Relaxed surfaces of Ba3O3Pb2 (I4/mmm)

Miller indices refer to the conventional cell with roughly a = 3.9 Å, c = 24.9 Å. A slab's termination, or an adsorbate's site, needn't be the most stable one. Unless it was free, the lattice is the bulk crystal's, which may come from another functional.

A (001) slab (Ba3O3Pb2), relaxed in r2SCAN+rVV10 with the first 2 atoms held:
8
Lattice="3.8651 0 0 0 3.8651 0 0 0 25.9665" pbc="T T F"
O 1.933 1.933 13.347
Ba 0 0 13.445
Ba 0 0 7.919
O 1.933 1.933 8.042
O 0 0 10.624
Ba 1.933 1.933 10.664
Pb 1.933 1.933 16.175
Pb 0 0 18.002

A (001) slab with H added as an adsorbate (Ba6HO6Pb4), relaxed in r2SCAN+rVV10 with the first 8 atoms held:
17
Lattice="3.8651 3.8651 0 -3.8651 3.8651 0 0 0 25.9665" pbc="T T F"
Pb 0 0 6.714
Pb 0 3.865 6.714
Pb -1.933 1.933 8.542
Pb 1.933 1.933 8.542
Ba 0 0 11.272
Ba 0 3.865 11.272
O -1.933 1.933 11.37
O 1.933 1.933 11.37
Ba -1.933 1.933 13.941
Ba 1.933 1.932 14.045
O -3.863 3.863 14.272
O 0 3.865 14.271
O 1.928 1.937 16.64
Ba -3.862 3.862 16.837
Ba 0.002 3.863 16.836
O -1.93 1.93 16.974
H -1.928 1.928 17.956

A (001) slab with H added as an adsorbate (Ba6HO6Pb4), relaxed in r2SCAN+rVV10 with the first 12 atoms held:
17
Lattice="3.8651 3.8651 0 -3.8651 3.8651 0 0 0 25.9665" pbc="T T F"
Ba 0 0 6.669
Ba 0 3.865 6.669
O -1.933 1.933 6.792
O 1.933 1.933 6.792
O 0 0 9.374
Ba -1.933 1.933 9.414
Ba 1.933 1.933 9.414
O 0 3.865 9.374
O -1.933 1.933 12.097
O 1.933 1.933 12.097
Ba 0 0 12.195
Ba 0 3.865 12.195
Pb 1.933 1.933 14.981
Pb -1.933 1.933 15.155
Pb 0 0 17.136
H 1.933 1.933 17.095
Pb 0 3.865 17.136
